Relaxed structures from a DFT study of the reaction NH3* → NH2* + H* on Rh(111) precovered with 7.0 Cl per nm²

They can include metastable forms and reference structures, such as a clean host or a free molecule. Learned potentials proposed many of the starting structures, and made any amorphous part.

A slab (Cl7Rh64), relaxed in rev-vdW-DF2 with the first 32 atoms held:
71
Lattice="10.7803 0 0 -5.3901 9.336 0 0 0 22.5" pbc="T T F"
Rh 0 1.556 6
Rh 2.695 1.556 6
Rh 5.39 1.556 6
Rh 8.085 1.556 6
Rh -1.347 3.89 6
Rh 1.347 3.89 6
Rh 4.043 3.89 6
Rh 6.738 3.89 6
Rh -2.695 6.224 6
Rh 0 6.224 6
Rh 2.695 6.224 6
Rh 5.39 6.224 6
Rh -4.043 8.558 6
Rh -1.348 8.558 6
Rh 1.348 8.558 6
Rh 4.043 8.558 6
Rh 1.347 0.778 8.2
Rh 4.043 0.778 8.2
Rh 6.738 0.778 8.2
Rh 9.433 0.778 8.2
Rh 0 3.112 8.2
Rh 2.695 3.112 8.2
Rh 5.39 3.112 8.2
Rh 8.085 3.112 8.2
Rh -1.347 5.446 8.2
Rh 1.347 5.446 8.2
Rh 4.043 5.446 8.2
Rh 6.738 5.446 8.2
Rh -2.695 7.78 8.2
Rh 0 7.78 8.2
Rh 2.695 7.78 8.2
Rh 5.39 7.78 8.2
Rh 2.682 -0.001 10.38
Rh 5.396 0.001 10.376
Rh 10.775 0.001 10.361
Rh 1.354 2.321 10.405
Rh 4.036 2.341 10.368
Rh 6.73 2.321 10.397
Rh -1.349 2.352 10.374
Rh 0.014 4.657 10.373
Rh 2.706 4.669 10.412
Rh 5.38 4.681 10.382
Rh 8.073 4.66 10.368
Rh -4.034 6.995 10.367
Rh -1.346 7.006 10.369
Rh 1.335 6.988 10.373
Rh 4.04 7.012 10.385
Rh 2.694 9.334 10.362
Rh 5.415 1.528 12.539
Rh 0.01 1.578 12.547
Rh 8.064 1.574 12.546
Rh -1.359 3.879 12.53
Rh -2.697 6.223 12.519
Rh 0.003 6.221 12.526
Rh 5.402 6.243 12.55
Rh -1.35 8.536 12.525
Rh 4.035 8.569 12.51
Rh 2.664 1.542 12.559
Rh 1.377 3.865 12.567
Rh 4.055 3.933 12.573
Rh 6.731 3.889 12.552
Rh 2.677 6.221 12.571
Rh -4.04 8.54 12.552
Rh 1.339 8.539 12.559
Cl 4 0.629 14.417
Cl 9.398 0.992 14.425
Cl -1.402 5.423 14.405
Cl 5.464 3.776 14.542
Cl 1.996 7.38 14.54
Cl 6.022 7.444 14.543
Cl 1.594 3.537 14.815
